Relaxed structures from a DFT study of Mo(HBr)(NH)Br2 adsorbed on Mo/N-terminated β-Mo2N(001)

They can include metastable forms and reference structures, such as a clean host or a free molecule. Learned potentials proposed many of the starting structures, and made any amorphous part.

A slab (Br3H2Mo73N37), relaxed in rev-vdW-DF2 with the first 72 atoms held:
115
Lattice="12.0037 0 0 -3.0009 9.0027 0 0 0 27.5" pbc="T T F"
Mo 1.511 1.5 6
Mo 7.512 1.5 6
Mo -1.49 4.501 6
Mo 4.511 4.501 6
Mo 1.51 7.502 6
Mo 7.512 7.502 6
N 0.01 0 6.094
N 6.012 0 6.094
N 3.011 3.001 6.094
N 9.013 3.001 6.094
N 0.01 6.002 6.094
N 6.012 6.002 6.094
Mo 4.511 1.5 6.189
Mo 10.513 1.5 6.189
Mo 1.511 4.501 6.189
Mo 7.512 4.501 6.189
Mo -1.49 7.502 6.189
Mo 4.511 7.502 6.189
Mo 3.011 0 7.997
Mo 9.013 0 7.997
Mo 0.01 3.001 7.997
Mo 6.012 3.001 7.997
Mo 3.011 6.002 7.997
Mo 9.013 6.002 7.997
N 1.511 1.5 8.091
N 7.512 1.5 8.091
N -1.49 4.501 8.091
N 4.511 4.501 8.091
N 1.51 7.502 8.091
N 7.512 7.502 8.091
Mo 0.01 0 8.185
Mo 6.012 0 8.185
Mo 3.011 3.001 8.185
Mo 9.013 3.001 8.185
Mo 0.01 6.002 8.185
Mo 6.012 6.002 8.185
Mo 4.511 1.5 9.993
Mo 10.513 1.5 9.993
Mo 1.511 4.501 9.993
Mo 7.512 4.501 9.993
Mo -1.49 7.502 9.993
Mo 4.511 7.502 9.993
N 3.011 0 10.088
N 9.013 0 10.088
N 0.01 3.001 10.088
N 6.012 3.001 10.088
N 3.011 6.002 10.088
N 9.013 6.002 10.088
Mo 1.511 1.5 10.182
Mo 7.512 1.5 10.182
Mo -1.49 4.501 10.182
Mo 4.511 4.501 10.182
Mo 1.51 7.502 10.182
Mo 7.512 7.502 10.182
Mo 0.01 0 11.99
Mo 6.012 0 11.99
Mo 3.011 3.001 11.99
Mo 9.013 3.001 11.99
Mo 0.01 6.002 11.99
Mo 6.012 6.002 11.99
N 4.511 1.5 12.084
N 10.513 1.5 12.084
N 1.511 4.501 12.084
N 7.512 4.501 12.084
N -1.49 7.502 12.084
N 4.511 7.502 12.084
Mo 3.011 0 12.178
Mo 9.013 0 12.178
Mo 0.01 3.001 12.178
Mo 6.012 3.001 12.178
Mo 3.011 6.002 12.178
Mo 9.013 6.002 12.178
N 2.989 3.024 14.029
Mo 4.541 4.496 14.034
N 6.033 5.984 14.047
N 6 0.008 14.057
N 9.027 2.975 14.052
N 0.001 6.01 14.056
Mo 1.486 7.541 14.135
N -2.998 8.999 14.062
Mo 1.509 1.53 14.166
Mo 4.515 1.513 14.245
Mo 7.501 1.494 14.158
Mo -1.484 4.496 14.159
Mo 4.517 7.498 14.238
Mo 7.492 7.475 14.174
Mo 10.564 1.538 14.259
Mo 1.466 4.449 14.254
Mo 7.525 4.491 14.254
Mo -1.483 7.514 14.267
Mo 0.005 3.012 15.986
Mo 5.943 2.961 15.988
Mo 9.007 3.048 16.04
Mo -0.01 5.982 16.047
Mo 3.016 6.007 16.044
Mo 9.026 6 15.981
Mo 0.004 8.996 15.985
Mo 9.017 0.018 16.052
Mo 3.042 2.888 16.072
N 4.508 4.495 16.097
Mo 5.934 6.148 16.144
Mo 3.121 8.899 16.1
Mo -2.97 8.999 16.052
N 1.47 1.5 16.337
N 7.508 1.542 16.263
N 1.447 7.541 16.261
N 7.588 7.49 16.303
N -1.483 4.495 16.361
Mo 4.566 7.353 17.946
N 3.183 6.078 18.052
Br 4.484 2.234 18.236
Br 9.164 0.216 18.694
H 2.654 5.569 18.764
Br 5.049 6.302 20.507
H 5.692 7.389 21.206

A slab (Br3H2Mo73N37), relaxed in rev-vdW-DF2 with the first 72 atoms held:
115
Lattice="12.0037 0 0 -3.0009 9.0027 0 0 0 27.5" pbc="T T F"
Mo 1.511 1.5 6
Mo 7.512 1.5 6
Mo -1.49 4.501 6
Mo 4.511 4.501 6
Mo 1.51 7.502 6
Mo 7.512 7.502 6
N 0.01 0 6.094
N 6.012 0 6.094
N 3.011 3.001 6.094
N 9.013 3.001 6.094
N 0.01 6.002 6.094
N 6.012 6.002 6.094
Mo 4.511 1.5 6.189
Mo 10.513 1.5 6.189
Mo 1.511 4.501 6.189
Mo 7.512 4.501 6.189
Mo -1.49 7.502 6.189
Mo 4.511 7.502 6.189
Mo 3.011 0 7.997
Mo 9.013 0 7.997
Mo 0.01 3.001 7.997
Mo 6.012 3.001 7.997
Mo 3.011 6.002 7.997
Mo 9.013 6.002 7.997
N 1.511 1.5 8.091
N 7.512 1.5 8.091
N -1.49 4.501 8.091
N 4.511 4.501 8.091
N 1.51 7.502 8.091
N 7.512 7.502 8.091
Mo 0.01 0 8.185
Mo 6.012 0 8.185
Mo 3.011 3.001 8.185
Mo 9.013 3.001 8.185
Mo 0.01 6.002 8.185
Mo 6.012 6.002 8.185
Mo 4.511 1.5 9.993
Mo 10.513 1.5 9.993
Mo 1.511 4.501 9.993
Mo 7.512 4.501 9.993
Mo -1.49 7.502 9.993
Mo 4.511 7.502 9.993
N 3.011 0 10.088
N 9.013 0 10.088
N 0.01 3.001 10.088
N 6.012 3.001 10.088
N 3.011 6.002 10.088
N 9.013 6.002 10.088
Mo 1.511 1.5 10.182
Mo 7.512 1.5 10.182
Mo -1.49 4.501 10.182
Mo 4.511 4.501 10.182
Mo 1.51 7.502 10.182
Mo 7.512 7.502 10.182
Mo 0.01 0 11.99
Mo 6.012 0 11.99
Mo 3.011 3.001 11.99
Mo 9.013 3.001 11.99
Mo 0.01 6.002 11.99
Mo 6.012 6.002 11.99
N 4.511 1.5 12.084
N 10.513 1.5 12.084
N 1.511 4.501 12.084
N 7.512 4.501 12.084
N -1.49 7.502 12.084
N 4.511 7.502 12.084
Mo 3.011 0 12.178
Mo 9.013 0 12.178
Mo 0.01 3.001 12.178
Mo 6.012 3.001 12.178
Mo 3.011 6.002 12.178
Mo 9.013 6.002 12.178
Mo 1.515 7.475 13.876
N 2.998 3.015 14.019
N 6.015 6 14.046
N 0.002 0.01 14.072
N 8.996 2.983 14.056
Mo -1.494 4.493 14.064
Mo 4.554 4.459 14.053
N 0.004 6.017 14.076
N 3 8.983 14.117
Mo 7.514 1.455 14.204
Mo 1.499 1.556 14.174
Mo 4.518 1.557 14.237
Mo 7.517 7.497 14.186
Mo 10.524 1.51 14.28
Mo 1.456 4.509 14.273
Mo 7.503 4.504 14.259
Mo -1.52 7.468 14.256
Mo 4.546 7.542 14.254
N 1.537 7.501 15.89
Mo 3.09 0.084 15.985
Mo -0.016 3.004 15.981
Mo 6.038 2.999 15.976
Mo 8.968 3.002 16.048
Mo 9.007 5.996 15.979
Mo 6.016 6.061 16.038
Mo 6.031 8.991 16.004
Mo 0.049 0.006 16.056
Mo 2.937 3.104 16.067
Mo 3.035 5.97 16.145
Mo 6.011 0.112 16.165
N 4.622 4.465 16.155
N 10.479 4.473 16.191
Mo -0.09 6.057 16.191
N 1.504 1.539 16.324
N 7.573 1.515 16.4
N 7.546 7.521 16.364
H 3.437 7.544 17.407
N 4.401 0.269 17.603
Mo 1.604 7.275 17.938
H 4.343 0.93 18.386
Br 2.549 4.359 18.363
Br -0.65 6.222 18.745
Br 2.425 7.531 20.278

A slab (Br3H2Mo73N37, net moment 0.3 μB), relaxed in rev-vdW-DF2 with the first 72 atoms held:
115
Lattice="12.0037 0 0 -3.0009 9.0027 0 0 0 27.5" pbc="T T F"
Mo 1.511 1.5 6
Mo 7.512 1.5 6
Mo -1.49 4.501 6
Mo 4.511 4.501 6
Mo 1.51 7.502 6
Mo 7.512 7.502 6
N 0.01 0 6.094
N 6.012 0 6.094
N 3.011 3.001 6.094
N 9.013 3.001 6.094
N 0.01 6.002 6.094
N 6.012 6.002 6.094
Mo 4.511 1.5 6.189
Mo 10.513 1.5 6.189
Mo 1.511 4.501 6.189
Mo 7.512 4.501 6.189
Mo -1.49 7.502 6.189
Mo 4.511 7.502 6.189
Mo 3.011 0 7.997
Mo 9.013 0 7.997
Mo 0.01 3.001 7.997
Mo 6.012 3.001 7.997
Mo 3.011 6.002 7.997
Mo 9.013 6.002 7.997
N 1.511 1.5 8.091
N 7.512 1.5 8.091
N -1.49 4.501 8.091
N 4.511 4.501 8.091
N 1.51 7.502 8.091
N 7.512 7.502 8.091
Mo 0.01 0 8.185
Mo 6.012 0 8.185
Mo 3.011 3.001 8.185
Mo 9.013 3.001 8.185
Mo 0.01 6.002 8.185
Mo 6.012 6.002 8.185
Mo 4.511 1.5 9.993
Mo 10.513 1.5 9.993
Mo 1.511 4.501 9.993
Mo 7.512 4.501 9.993
Mo -1.49 7.502 9.993
Mo 4.511 7.502 9.993
N 3.011 0 10.088
N 9.013 0 10.088
N 0.01 3.001 10.088
N 6.012 3.001 10.088
N 3.011 6.002 10.088
N 9.013 6.002 10.088
Mo 1.511 1.5 10.182
Mo 7.512 1.5 10.182
Mo -1.49 4.501 10.182
Mo 4.511 4.501 10.182
Mo 1.51 7.502 10.182
Mo 7.512 7.502 10.182
Mo 0.01 0 11.99
Mo 6.012 0 11.99
Mo 3.011 3.001 11.99
Mo 9.013 3.001 11.99
Mo 0.01 6.002 11.99
Mo 6.012 6.002 11.99
N 4.511 1.5 12.084
N 10.513 1.5 12.084
N 1.511 4.501 12.084
N 7.512 4.501 12.084
N -1.49 7.502 12.084
N 4.511 7.502 12.084
Mo 3.011 0 12.178
Mo 9.013 0 12.178
Mo 0.01 3.001 12.178
Mo 6.012 3.001 12.178
Mo 3.011 6.002 12.178
Mo 9.013 6.002 12.178
N 0.006 0.002 14.048
N -0.005 6.014 14.045
Mo 1.504 1.528 14.103
N 3.007 3.007 14.051
N 9.007 2.999 14.054
N 6.021 5.988 14.053
Mo 1.536 7.501 14.127
N 3.017 8.994 14.055
Mo 4.537 1.525 14.239
Mo 7.485 1.499 14.163
Mo -1.503 4.507 14.155
Mo 1.506 4.527 14.248
Mo 4.517 4.467 14.167
Mo -1.546 7.458 14.24
Mo 7.519 7.498 14.155
Mo 10.522 1.51 14.26
Mo 7.534 4.516 14.257
Mo 4.511 7.482 14.255
Mo 9.036 0.005 15.969
Mo 0.003 3.009 15.969
Mo 9.058 3.013 16.047
Mo -0.007 5.978 16.034
Mo 3.019 6.005 15.967
Mo 6.021 6.049 16.043
Mo 9.016 6.01 15.978
Mo 8.979 8.985 16.043
Mo 3.02 0.017 16.067
Mo 5.971 0.044 16.121
Mo 3.057 2.979 16.126
Mo 6.001 2.976 16.062
N 1.435 1.53 16.195
N 1.525 7.44 16.239
N 7.578 1.489 16.258
N 4.531 4.55 16.27
N -1.501 4.521 16.353
N 7.521 7.495 16.357
N 3.03 0.054 18.076
Mo 4.284 1.411 18.087
Br 2.719 3.345 18.746
Br 6.432 3.22 18.802
H -0.474 8.569 18.828
Br 3.316 8.808 18.836
H 6.741 1.671 18.989

A slab (Br3H2Mo73N37), relaxed in rev-vdW-DF2 with the first 72 atoms held:
115
Lattice="12.0037 0 0 -3.0009 9.0027 0 0 0 27.5" pbc="T T F"
Mo 1.511 1.5 6
Mo 7.512 1.5 6
Mo -1.49 4.501 6
Mo 4.511 4.501 6
Mo 1.51 7.502 6
Mo 7.512 7.502 6
N 0.01 0 6.094
N 6.012 0 6.094
N 3.011 3.001 6.094
N 9.013 3.001 6.094
N 0.01 6.002 6.094
N 6.012 6.002 6.094
Mo 4.511 1.5 6.189
Mo 10.513 1.5 6.189
Mo 1.511 4.501 6.189
Mo 7.512 4.501 6.189
Mo -1.49 7.502 6.189
Mo 4.511 7.502 6.189
Mo 3.011 0 7.997
Mo 9.013 0 7.997
Mo 0.01 3.001 7.997
Mo 6.012 3.001 7.997
Mo 3.011 6.002 7.997
Mo 9.013 6.002 7.997
N 1.511 1.5 8.091
N 7.512 1.5 8.091
N -1.49 4.501 8.091
N 4.511 4.501 8.091
N 1.51 7.502 8.091
N 7.512 7.502 8.091
Mo 0.01 0 8.185
Mo 6.012 0 8.185
Mo 3.011 3.001 8.185
Mo 9.013 3.001 8.185
Mo 0.01 6.002 8.185
Mo 6.012 6.002 8.185
Mo 4.511 1.5 9.993
Mo 10.513 1.5 9.993
Mo 1.511 4.501 9.993
Mo 7.512 4.501 9.993
Mo -1.49 7.502 9.993
Mo 4.511 7.502 9.993
N 3.011 0 10.088
N 9.013 0 10.088
N 0.01 3.001 10.088
N 6.012 3.001 10.088
N 3.011 6.002 10.088
N 9.013 6.002 10.088
Mo 1.511 1.5 10.182
Mo 7.512 1.5 10.182
Mo -1.49 4.501 10.182
Mo 4.511 4.501 10.182
Mo 1.51 7.502 10.182
Mo 7.512 7.502 10.182
Mo 0.01 0 11.99
Mo 6.012 0 11.99
Mo 3.011 3.001 11.99
Mo 9.013 3.001 11.99
Mo 0.01 6.002 11.99
Mo 6.012 6.002 11.99
N 4.511 1.5 12.084
N 10.513 1.5 12.084
N 1.511 4.501 12.084
N 7.512 4.501 12.084
N -1.49 7.502 12.084
N 4.511 7.502 12.084
Mo 3.011 0 12.178
Mo 9.013 0 12.178
Mo 0.01 3.001 12.178
Mo 6.012 3.001 12.178
Mo 3.011 6.002 12.178
Mo 9.013 6.002 12.178
Mo 7.513 1.469 13.892
N 0.01 0.004 14.046
N 5.996 6.014 14.041
Mo 1.503 7.484 14.026
N 6.011 0.009 14.093
N 3.008 3.008 14.07
N 9.002 2.985 14.089
N -0.008 5.984 14.052
Mo 7.546 7.476 14.081
Mo 1.508 1.507 14.177
Mo 4.479 4.544 14.17
Mo 10.511 4.466 14.185
Mo 7.54 4.552 14.238
Mo 4.495 1.46 14.264
Mo 10.532 1.526 14.271
Mo 1.518 4.5 14.271
Mo -1.5 7.495 14.255
Mo 4.484 7.519 14.286
N 7.553 1.505 15.93
Mo 0.015 0.039 16.038
Mo 0.021 2.978 15.999
Mo 6.088 3.094 15.984
Mo -0.022 5.983 16.045
Mo 3.005 6.012 15.975
Mo 5.982 6.039 16.029
Mo 9.04 6.012 15.976
Mo 0.006 8.997 15.956
Mo 3.06 2.992 16.057
Mo 9.024 3.125 16.128
N 1.471 7.482 16.143
Mo 5.941 0.005 16.217
N 7.591 7.452 16.204
Mo 6.077 8.998 16.183
N 1.534 1.506 16.355
N -1.433 4.513 16.393
N 4.494 4.547 16.35
N 7.446 3.25 17.606
Mo 7.523 1.253 17.914
H 7.414 3.96 18.346
Br 6.286 8.52 18.797
Br 2.65 8.681 18.814
Br 7.734 2.126 20.667
H 8.974 1.397 20.814

A slab (Br3H2Mo73N37), relaxed in rev-vdW-DF2 with the first 72 atoms held:
115
Lattice="12.0037 0 0 -3.0009 9.0027 0 0 0 27.5" pbc="T T F"
Mo 1.511 1.5 6
Mo 7.512 1.5 6
Mo -1.49 4.501 6
Mo 4.511 4.501 6
Mo 1.51 7.502 6
Mo 7.512 7.502 6
N 0.01 0 6.094
N 6.012 0 6.094
N 3.011 3.001 6.094
N 9.013 3.001 6.094
N 0.01 6.002 6.094
N 6.012 6.002 6.094
Mo 4.511 1.5 6.189
Mo 10.513 1.5 6.189
Mo 1.511 4.501 6.189
Mo 7.512 4.501 6.189
Mo -1.49 7.502 6.189
Mo 4.511 7.502 6.189
Mo 3.011 0 7.997
Mo 9.013 0 7.997
Mo 0.01 3.001 7.997
Mo 6.012 3.001 7.997
Mo 3.011 6.002 7.997
Mo 9.013 6.002 7.997
N 1.511 1.5 8.091
N 7.512 1.5 8.091
N -1.49 4.501 8.091
N 4.511 4.501 8.091
N 1.51 7.502 8.091
N 7.512 7.502 8.091
Mo 0.01 0 8.185
Mo 6.012 0 8.185
Mo 3.011 3.001 8.185
Mo 9.013 3.001 8.185
Mo 0.01 6.002 8.185
Mo 6.012 6.002 8.185
Mo 4.511 1.5 9.993
Mo 10.513 1.5 9.993
Mo 1.511 4.501 9.993
Mo 7.512 4.501 9.993
Mo -1.49 7.502 9.993
Mo 4.511 7.502 9.993
N 3.011 0 10.088
N 9.013 0 10.088
N 0.01 3.001 10.088
N 6.012 3.001 10.088
N 3.011 6.002 10.088
N 9.013 6.002 10.088
Mo 1.511 1.5 10.182
Mo 7.512 1.5 10.182
Mo -1.49 4.501 10.182
Mo 4.511 4.501 10.182
Mo 1.51 7.502 10.182
Mo 7.512 7.502 10.182
Mo 0.01 0 11.99
Mo 6.012 0 11.99
Mo 3.011 3.001 11.99
Mo 9.013 3.001 11.99
Mo 0.01 6.002 11.99
Mo 6.012 6.002 11.99
N 4.511 1.5 12.084
N 10.513 1.5 12.084
N 1.511 4.501 12.084
N 7.512 4.501 12.084
N -1.49 7.502 12.084
N 4.511 7.502 12.084
Mo 3.011 0 12.178
Mo 9.013 0 12.178
Mo 0.01 3.001 12.178
Mo 6.012 3.001 12.178
Mo 3.011 6.002 12.178
Mo 9.013 6.002 12.178
N 5.999 0.004 14.046
N 2.997 3.018 14.048
Mo 4.521 4.49 14.033
N 6.011 5.999 14.033
N 0.012 0.005 14.059
N 9.017 2.987 14.061
N 0.004 6.007 14.057
Mo 1.498 7.522 14.079
Mo 1.498 1.526 14.167
Mo 7.515 1.456 14.169
Mo 1.436 4.441 14.21
Mo -1.462 4.485 14.172
Mo 4.552 7.524 14.247
Mo 7.483 7.503 14.155
Mo 4.479 1.523 14.252
Mo 10.505 1.498 14.253
Mo 7.497 4.491 14.252
Mo -1.459 7.517 14.272
Mo 5.998 3.032 15.948
Mo 0.029 3.031 16.001
Mo 8.961 3.035 16.045
Mo 9.019 6.008 15.964
Mo -2.985 8.978 16.047
Mo 0.018 8.99 15.979
Mo 6.083 0.035 16.1
Mo 2.892 3.01 16.069
N 4.497 4.453 16.135
Mo 0.017 5.907 16.08
Mo 3.131 6.115 16.122
Mo 5.93 8.934 16.061
Mo 6.021 6.091 16.177
N 1.461 7.515 16.174
N 1.475 1.454 16.314
N 7.531 1.551 16.309
N 10.459 4.487 16.321
N 7.556 7.521 16.297
Mo 4.271 7.229 18.005
Br 1.228 4.202 18.121
N 5.794 6.097 18.171
Br 5.702 0.155 18.73
H 6.354 5.756 18.957
Br 3.68 6.169 20.488
H 2.913 7.231 21.103
